Relaxed structures from a DFT study of a Si dangling bond (backed by three Si, a centre of the Pb family) near the interface of SiO2 on Si(111) (model 2)

They can include metastable forms and reference structures, such as a clean host or a free molecule. Learned potentials proposed many of the starting structures, and made any amorphous part.

A periodic cell (H7O168Si366, net moment 1 μB), relaxed in HSE06:
541
Lattice="11.5491 13.3358 0 -11.5491 13.3358 0 0.6041 -0.0856 30.1759" pbc="T T T"
Si 2.177 3.25 0.81
Si -7.441 13.33 0.759
Si 4.108 13.33 0.758
Si 2.177 16.586 0.81
Si -1.719 3.319 0.947
Si 4.006 6.66 0.855
Si 0.191 6.859 0.92
Si -5.576 9.89 0.859
Si 5.973 9.889 0.859
Si -11.504 13.348 0.874
Si 0.045 13.347 0.875
Si -1.719 16.655 0.947
Si 4.006 19.996 0.854
Si 0.191 20.195 0.92
Si -3.685 6.613 1.028
Si 2.006 9.965 0.998
Si -5.529 16.631 1.005
Si 6.021 16.63 1.005
Si -3.685 19.948 1.028
Si 2.006 23.301 0.998
Si -1.607 9.93 1.084
Si -1.607 23.265 1.083
Si -3.721 13.344 1.161
Si 7.828 13.344 1.161
Si 2.071 5.527 1.546
Si -9.462 12.262 1.491
Si 2.088 12.262 1.491
Si 2.071 18.863 1.546
Si -7.545 8.873 1.647
Si 4.004 8.873 1.647
Si 0.22 2.214 1.66
Si -1.689 5.573 1.653
Si -3.63 8.855 1.713
Si -5.637 12.127 1.706
Si 5.912 12.127 1.705
Si -7.473 15.51 1.684
Si 0.22 15.55 1.66
Si 4.076 15.51 1.684
Si -5.635 18.865 1.72
Si -1.689 18.909 1.653
Si 5.914 18.865 1.719
Si -3.63 22.19 1.713
Si -1.769 12.177 1.779
Si 9.78 12.177 1.779
Si -3.62 15.577 1.86
Si 7.929 15.577 1.86
Si 0.222 8.888 2.088
Si 0.222 22.224 2.088
Si -9.449 12.227 3.923
Si 2.1 12.227 3.923
Si 0.201 2.203 4.03
Si -1.717 5.546 4.03
Si 2.094 5.521 3.958
Si -7.523 8.874 4.021
Si 4.026 8.874 4.022
Si -7.508 15.516 4.042
Si 0.202 15.539 4.03
Si 4.041 15.516 4.042
Si -1.717 18.882 4.03
Si 2.094 18.857 3.957
Si -3.655 8.876 4.07
Si -5.628 12.167 4.059
Si -1.751 12.195 4.114
Si 5.922 12.166 4.059
Si 9.798 12.195 4.114
Si -5.618 18.876 4.067
Si 5.931 18.875 4.065
Si -3.655 22.211 4.07
Si -3.656 15.557 4.172
Si 7.893 15.556 4.171
Si 0.198 8.867 4.349
Si 0.198 22.202 4.349
Si 0.194 4.422 4.82
Si -5.599 7.769 4.828
Si 5.951 7.769 4.83
Si -7.564 11.095 4.814
Si 3.985 11.095 4.814
Si -9.436 14.411 4.817
Si -5.596 14.401 4.846
Si 2.114 14.411 4.817
Si 5.953 14.401 4.846
Si -7.541 17.75 4.814
Si 0.194 17.757 4.819
Si 4.008 17.75 4.813
Si -3.662 4.465 4.854
Si -1.768 7.736 4.91
Si 2.155 7.711 4.869
Si -3.686 11.089 4.858
Si 0.209 11.145 4.878
Si 7.863 11.088 4.858
Si -1.716 14.428 4.866
Si 9.833 14.428 4.866
Si -3.662 17.8 4.855
Si 2.155 21.047 4.868
Si -1.768 21.071 4.911
Si 0.209 24.48 4.878
Si -3.665 4.446 7.206
Si 0.194 4.415 7.182
Si -1.762 7.742 7.247
Si 2.137 7.731 7.213
Si -5.599 7.765 7.189
Si 5.95 7.766 7.19
Si -7.535 11.097 7.176
Si -3.674 11.09 7.201
Si 0.2 11.124 7.22
Si 4.014 11.096 7.176
Si 7.875 11.09 7.201
Si -9.435 14.407 7.186
Si -5.598 14.408 7.198
Si -1.727 14.421 7.215
Si 2.114 14.407 7.186
Si 5.951 14.407 7.197
Si 9.822 14.421 7.215
Si -7.527 17.753 7.18
Si -3.665 17.782 7.207
Si 0.194 17.751 7.181
Si 4.021 17.753 7.179
Si -1.761 21.077 7.248
Si 2.138 21.067 7.211
Si 0.2 24.46 7.22
Si -1.739 3.315 7.969
Si 2.112 3.292 7.972
Si 0.192 6.636 7.969
Si 4.048 6.634 7.996
Si -3.693 6.654 8.017
Si -5.605 9.989 7.964
Si -1.736 9.99 7.966
Si 2.111 9.973 7.966
Si 5.944 9.991 7.967
Si -11.356 13.326 8.02
Si -7.516 13.306 8.001
Si -3.667 13.31 7.982
Si 0.193 13.326 8.02
Si 4.033 13.305 8
Si 7.882 13.31 7.982
Si -5.593 16.642 7.955
Si 2.112 16.628 7.972
Si 5.956 16.641 7.954
Si -1.739 16.65 7.969
Si -3.693 19.99 8.018
Si 0.194 19.972 7.969
Si 4.047 19.97 7.995
Si -1.735 23.326 7.967
Si 2.111 23.309 7.966
Si -1.739 3.303 10.322
Si 2.118 3.282 10.332
Si 0.19 6.637 10.317
Si 4.032 6.65 10.344
Si -5.589 9.991 10.318
Si -1.734 9.989 10.32
Si 2.115 9.986 10.312
Si 5.96 9.993 10.321
Si -3.673 13.304 10.338
Si 7.876 13.303 10.338
Si -5.588 16.638 10.317
Si -1.739 16.639 10.322
Si 2.118 16.618 10.331
Si 5.961 16.638 10.315
Si 0.194 19.973 10.317
Si 4.032 19.986 10.343
Si -1.734 23.325 10.321
Si 2.116 23.323 10.312
Si -3.691 6.65 10.362
Si -7.506 13.305 10.367
Si 0.185 13.311 10.366
Si 4.043 13.305 10.366
Si 11.734 13.311 10.366
Si -3.692 19.987 10.363
Si 0.181 2.194 11.128
Si -1.746 5.532 11.075
Si 2.111 5.507 11.088
Si -3.661 8.888 11.107
Si 0.196 8.871 11.079
Si 4.038 8.895 11.101
Si 7.888 8.888 11.108
Si -9.436 12.197 11.134
Si -1.752 12.204 11.133
Si 2.113 12.197 11.134
Si 9.797 12.204 11.134
Si -7.495 15.532 11.145
Si -3.663 15.524 11.112
Si 0.181 15.53 11.127
Si 4.054 15.532 11.141
Si 7.886 15.524 11.109
Si 2.114 18.841 11.092
Si -5.617 18.853 11.119
Si -1.744 18.87 11.07
Si 5.932 18.853 11.115
Si 0.196 22.207 11.078
Si 4.039 22.23 11.101
Si -5.583 12.189 11.165
Si 5.966 12.191 11.169
Si -1.754 5.529 13.411
Si 2.103 5.492 13.431
Si 0.212 8.873 13.421
Si 4.042 8.926 13.449
Si 2.107 18.826 13.437
Si -1.748 18.868 13.404
Si 0.213 22.21 13.42
Si 4.042 22.261 13.448
Si 0.178 2.182 13.48
Si -3.647 8.882 13.46
Si 7.902 8.883 13.46
Si -9.443 12.205 13.489
Si -5.573 12.175 13.544
Si -1.764 12.203 13.493
Si 2.106 12.204 13.489
Si 9.785 12.204 13.493
Si -7.473 15.533 13.516
Si -3.655 15.52 13.471
Si 0.178 15.518 13.48
Si 4.075 15.532 13.51
Si 7.894 15.518 13.467
Si -5.645 18.855 13.461
Si 5.905 18.855 13.457
Si 5.975 12.179 13.55
Si 2.149 7.729 14.132
Si 2.15 21.064 14.133
Si 0.153 4.41 14.199
Si -5.598 7.765 14.155
Si -1.706 7.752 14.168
Si 5.951 7.766 14.156
Si 0.164 11.092 14.234
Si -9.417 14.435 14.238
Si 2.132 14.435 14.238
Si 0.153 17.746 14.199
Si -3.687 17.768 14.154
Si 7.855 17.763 14.16
Si -1.705 21.089 14.166
Si 0.164 24.428 14.234
Si 3.998 4.411 14.335
Si -5.547 14.398 14.32
Si -1.741 14.42 14.316
Si 6.001 14.403 14.322
Si 9.807 14.42 14.316
Si 4.002 17.744 14.336
Si -7.536 11.136 14.356
Si -3.64 11.064 14.365
Si 4.013 11.136 14.358
Si 7.909 11.065 14.366
Si 2.203 7.695 16.447
Si 2.202 21.032 16.447
Si 0.111 4.401 16.534
Si -1.635 7.723 16.495
Si -5.586 7.786 16.474
Si 5.963 7.788 16.475
Si 0.109 17.736 16.534
Si -3.738 17.797 16.475
Si 7.806 17.793 16.478
Si -1.636 21.059 16.494
Si 0.154 11.083 16.581
Si -9.403 14.446 16.585
Si 2.146 14.448 16.584
Si 0.153 24.419 16.581
Si 3.966 4.391 16.738
Si -5.477 14.383 16.699
Si -1.748 14.418 16.703
Si 6.071 14.395 16.698
Si 9.801 14.418 16.703
Si 3.973 17.724 16.733
Si -3.597 10.998 16.761
Si 7.952 10.999 16.762
Si -7.557 11.184 16.759
Si 3.992 11.185 16.76
Si -3.632 6.697 17.163
Si 2.044 9.886 17.244
Si -3.632 20.035 17.165
Si 2.043 23.222 17.244
Si -1.877 3.378 17.348
Si 0.3 6.605 17.256
Si -5.631 9.971 17.346
Si 5.918 9.972 17.347
Si -5.585 16.643 17.295
Si -1.878 16.712 17.35
Si 0.299 19.941 17.255
Si 1.953 3.292 17.427
Si 4.119 6.659 17.389
Si 0.244 13.325 17.356
Si 11.793 13.325 17.357
Si 1.955 16.631 17.423
Si 5.97 16.648 17.385
Si 4.118 19.993 17.386
Si -1.636 9.836 17.503
Si -7.468 13.499 17.545
Si 4.084 13.5 17.542
Si -1.637 23.172 17.503
Si -3.588 13.201 17.593
Si 7.958 13.204 17.591
O -3.652 6.78 18.795
O 1.698 9.525 18.827
O -3.65 20.118 18.796
O 1.698 22.862 18.826
H 6.086 16.71 18.87
O 0.355 0.058 19.001
O 1.627 3.226 19.046
O -2.152 3.617 18.964
O 4.251 6.829 19.031
O 0.354 13.394 19
O 1.63 16.565 19.044
O -2.152 16.952 18.965
O 4.251 20.161 19.029
O -7.377 13.994 19.133
O 4.175 13.997 19.131
Si 0.551 6.663 19.582
Si -5.97 9.769 19.633
Si 5.579 9.769 19.634
Si 0.551 19.999 19.582
Si -1.376 9.117 19.797
Si -1.375 22.453 19.798
O -7.548 9.821 19.972
O 4.002 9.821 19.973
O -9.408 11.728 19.982
O 2.141 11.728 19.981
Si -3.292 13.278 19.984
Si 8.257 13.278 19.982
Si -3.943 7.604 20.13
O -0.56 7.737 20.052
Si 2.428 10.145 20.135
O -2.47 14.636 20.137
O 9.078 14.637 20.135
Si -3.942 20.941 20.132
O -0.559 21.073 20.052
Si 2.428 23.48 20.135
O 0.307 5.19 20.236
O 1.977 7.163 20.185
O -5.357 8.37 20.164
O 6.192 8.37 20.166
O 0.307 18.526 20.236
O 1.977 20.498 20.184
Si -10.365 12.978 20.316
Si 1.184 12.978 20.315
Si -2.035 2.816 20.361
Si 0.822 3.652 20.386
O -2.862 8.786 20.351
O -5.265 10.975 20.446
O 6.285 10.975 20.447
Si -2.034 16.151 20.362
Si 0.824 16.989 20.383
O -2.861 22.122 20.354
Si 3.498 6.699 20.453
Si 3.498 20.034 20.451
O -0.47 2.763 20.737
O -2.419 12.12 20.727
O 9.13 12.121 20.725
Si -7.735 14.024 20.722
Si 3.815 14.024 20.72
O -0.468 16.098 20.735
O -0.686 10.23 20.753
O -0.686 23.566 20.754
O 3.552 5.144 20.877
O -4.66 13.418 20.86
O 6.89 13.418 20.86
O -9.345 14.103 20.855
O 2.204 14.103 20.852
O 3.553 18.48 20.877
O -3.951 6.46 21.249
O -3.952 19.796 21.25
O -7.144 12.648 21.336
O 4.405 12.649 21.333
H 1.938 9.629 21.407
Si -5.595 12.219 21.413
Si 5.954 12.22 21.412
H 1.938 22.964 21.406
Si -1.111 11.59 21.516
Si 10.437 11.59 21.515
O 0.107 12.643 21.454
O -2.979 16.771 21.509
O 8.568 16.772 21.507
O 0.107 25.979 21.455
O 1.804 3.417 21.647
O -7.089 15.2 21.628
O 4.461 15.201 21.627
O 1.805 16.753 21.645
O 4.083 7.484 21.739
O 4.084 20.819 21.738
Si 2.833 4.524 22.186
Si 2.833 17.86 22.186
O 1.87 5.67 22.846
Si -3.964 6.462 22.85
O 1.869 19.005 22.846
Si -3.964 19.797 22.85
O -6.476 9.493 23.023
O 5.073 9.493 23.024
O -5.303 11.87 22.951
O 6.244 11.871 22.951
Si -3.624 16.79 22.994
Si 7.925 16.791 22.993
Si 4.821 7.898 23.107
O -1.311 11.301 23.084
O 10.237 11.301 23.084
Si -6.674 15.871 23.054
Si 4.874 15.87 23.054
O -5.06 16.044 23.052
O 6.488 16.045 23.051
O 3.994 17.25 23.134
O -7.555 17.25 23.134
Si 4.821 21.234 23.106
O -5.316 7.166 23.349
O -2.629 7.23 23.3
O -2.629 20.566 23.301
O 6.233 7.166 23.35
O -3.929 18.307 23.425
O 7.62 18.307 23.424
O -0.512 4.556 23.663
O -0.513 17.892 23.663
Si 0.673 5.642 23.93
Si -5.649 10.595 23.869
Si 5.9 10.595 23.869
Si 0.672 18.977 23.93
O -2.511 16.203 24.033
O 9.038 16.203 24.031
O -0.105 7.071 24.136
O -0.105 20.407 24.136
O -4.228 9.961 24.283
O 7.321 9.962 24.283
O 3.932 7.539 24.417
O -7.053 15.04 24.39
O 4.496 15.039 24.39
O 3.932 20.874 24.416
Si -1.098 3.393 24.649
Si -1.656 7.405 24.56
Si -0.859 11.576 24.612
Si -1.655 20.741 24.56
Si -0.86 24.912 24.612
O 0.026 2.246 24.716
O 0.026 15.582 24.716
Si -1.098 16.728 24.65
O -0.191 13.033 24.781
O 11.358 13.033 24.781
O -1.953 8.875 25.136
O -6.568 11.053 25.109
O 4.981 11.053 25.11
O -1.953 22.211 25.136
O 0.247 10.516 25.155
O 0.247 23.852 25.155
O 1.451 5.127 25.253
O -9.308 14.142 25.286
O 2.241 14.142 25.286
O 1.451 18.463 25.252
Si 0.625 0.938 25.434
Si -3.096 9.982 25.418
Si 8.453 9.982 25.418
Si 0.625 14.273 25.435
O -2.25 11.371 25.452
O 9.299 11.372 25.452
O -2.11 6.398 25.735
O -2.109 19.734 25.735
Si -7.856 14.718 25.761
Si 3.693 14.718 25.76
Si 3.913 7.536 26.035
Si 3.913 20.872 26.034
O -1.32 3.982 26.16
O 2.58 10.787 26.242
O -1.319 17.318 26.161
O 2.58 24.123 26.241
Si -7.389 10.539 26.407
Si 4.16 10.539 26.407
O 2.416 7.187 26.533
O 2.416 20.523 26.532
O -7.16 8.961 26.604
O 4.388 8.961 26.606
Si 1.023 10.547 26.576
Si 1.023 23.883 26.576
Si 1.587 5.813 26.703
O 4.91 6.448 26.682
O -6.939 13.72 26.655
O 4.61 13.72 26.655
O -8.11 16.009 26.704
O 3.44 16.009 26.703
Si 1.588 19.149 26.702
O 4.909 19.784 26.681
Si -1.376 5.463 26.816
O -3.947 9.737 26.774
O 7.602 9.737 26.774
Si -1.376 18.799 26.817
O 0.33 1.016 27.021
O 0.33 14.352 27.022
O 0.076 6.055 27.187
O 0.076 19.391 27.187
O 0.756 9.201 27.45
O 0.756 22.537 27.449
O 0.466 11.774 27.452
O 0.466 25.11 27.451
O -4.586 12.792 27.599
O 6.963 12.792 27.599
O 2.349 4.836 27.713
O -6.805 11.34 27.676
O 4.744 11.34 27.676
O -1.817 13.091 27.688
O 9.732 13.091 27.688
O 2.349 18.172 27.712
Si -6.212 12.841 27.809
Si 5.337 12.841 27.809
Si -0.217 13.148 27.944
Si 11.332 13.148 27.944
Si 3.412 3.653 27.977
Si 3.412 16.989 27.977
Si 5.317 5.885 28.139
Si 5.317 19.221 28.138
O -2.198 5.527 28.205
O -6.664 17.656 28.175
O 4.885 17.656 28.175
O -2.198 18.863 28.206
O -4.654 6.1 28.309
O -4.654 19.436 28.31
Si -3.673 9.597 28.359
Si 7.876 9.597 28.359
Si -3.17 12.563 28.384
Si 8.379 12.562 28.384
O -2.908 8.162 28.494
O -2.908 21.497 28.494
O -2.915 10.985 28.746
O 8.634 10.985 28.745
Si -3.232 6.6 28.895
Si -3.232 19.936 28.895
H -1.696 3.775 29.024
Si 0.795 8.953 29.048
H -1.697 17.11 29.024
Si 0.794 22.289 29.048
O 2.944 2.94 29.349
O -6.602 13.365 29.294
O 4.947 13.365 29.294
O 2.944 16.276 29.348
O 4.588 6.644 29.372
O -4.945 9.574 29.375
O 6.604 9.574 29.375
O 4.588 19.98 29.371
O -1.154 3.122 29.48
O 0.789 7.384 29.531
O 0.256 13.373 29.458
O 11.805 13.373 29.458
O -1.154 16.458 29.48
O 0.789 20.72 29.531
O 2.176 9.643 29.585
O 2.176 22.979 29.585
O -0.518 9.687 29.679
O -3.286 13.437 29.719
O 8.263 13.437 29.719
H -4.815 16.509 29.698
H 6.734 16.508 29.697
O -0.519 23.023 29.678
